Relaxed structures: Mg(OH)2 on PtSeTe

In the stack, the two sheets are strained by up to about 3% to share a cell.

The stack (H26Mg13O26Pt9Se9Te9), relaxed in r2SCAN+rVV10:
92
Lattice="11.3723 0 0 -5.6862 9.8487 0 0 0 23.4181" pbc="T T F"
Se 0 2.19 6.983
Se 3.793 2.188 6.984
Se 7.58 2.189 6.984
Se -1.895 5.473 6.985
Se 1.896 5.473 6.985
Se 5.686 5.471 6.985
Se -3.79 8.752 6.984
Se 0 8.754 6.985
Se 3.788 8.754 6.984
Pt 7.581 0 8.313
Pt 11.371 -0.001 8.309
Pt -1.895 3.285 8.311
Pt 1.897 3.283 8.311
Pt 5.687 3.283 8.314
Pt -3.791 6.566 8.314
Pt 0 6.567 8.314
Pt 3.789 6.565 8.313
Pt -1.894 9.847 8.312
Te 1.895 1.092 9.746
Te 9.476 1.097 9.749
Te 5.685 1.094 9.76
Te 0.003 4.378 9.754
Te 3.792 4.377 9.759
Te 7.582 4.378 9.76
Te -1.896 7.658 9.76
Te 1.895 7.661 9.761
Te 5.684 7.66 9.754
H 9.928 0.676 12.443
H 1.623 1.43 12.442
H 4.688 2.187 12.432
H 7.744 2.95 12.435
H -0.564 3.708 12.438
H 2.5 4.462 12.432
H 5.56 5.221 12.43
H -2.754 5.98 12.432
H 0.31 6.739 12.43
H 3.371 7.495 12.434
H 6.431 8.248 12.44
H -1.877 9.005 12.435
H 1.184 9.767 12.436
O 9.927 0.673 13.404
O 1.616 1.433 13.402
O 4.684 2.185 13.393
O 7.741 2.948 13.396
O -0.571 3.706 13.398
O 2.497 4.463 13.392
O 5.562 5.219 13.39
O -2.751 5.983 13.393
O 0.313 6.741 13.391
O 3.381 7.493 13.394
O 6.437 8.253 13.4
O -1.877 9.008 13.395
O 1.186 9.764 13.397
Mg 0.292 0.171 14.417
Mg 3.366 0.914 14.415
Mg 6.438 1.682 14.431
Mg 9.485 2.451 14.417
Mg 1.184 3.2 14.416
Mg 4.255 3.944 14.415
Mg 7.312 4.731 14.423
Mg -0.994 5.487 14.415
Mg 2.074 6.233 14.415
Mg 5.137 6.979 14.422
Mg -3.196 7.745 14.427
Mg -0.13 8.508 14.431
Mg 2.933 9.255 14.431
O -0.134 1.94 15.448
O 2.937 2.691 15.446
O 6.002 3.454 15.449
O -2.315 4.22 15.447
O 0.752 4.974 15.444
O 3.817 5.72 15.445
O -1.442 7.246 15.45
O -3.633 9.51 15.449
O 5.121 0.423 15.452
O 8.182 1.179 15.453
O 6.873 6.483 15.453
O 1.62 7.997 15.451
O 4.682 8.748 15.452
H 5.119 0.424 16.413
H 8.184 1.182 16.413
H -0.128 1.938 16.409
H 2.934 2.695 16.407
H 5.994 3.454 16.409
H -2.313 4.211 16.407
H 0.748 4.968 16.405
H 3.809 5.723 16.406
H 6.871 6.483 16.413
H -1.44 7.239 16.41
H 1.623 7.996 16.411
H 4.686 8.756 16.412
H -3.628 9.515 16.41
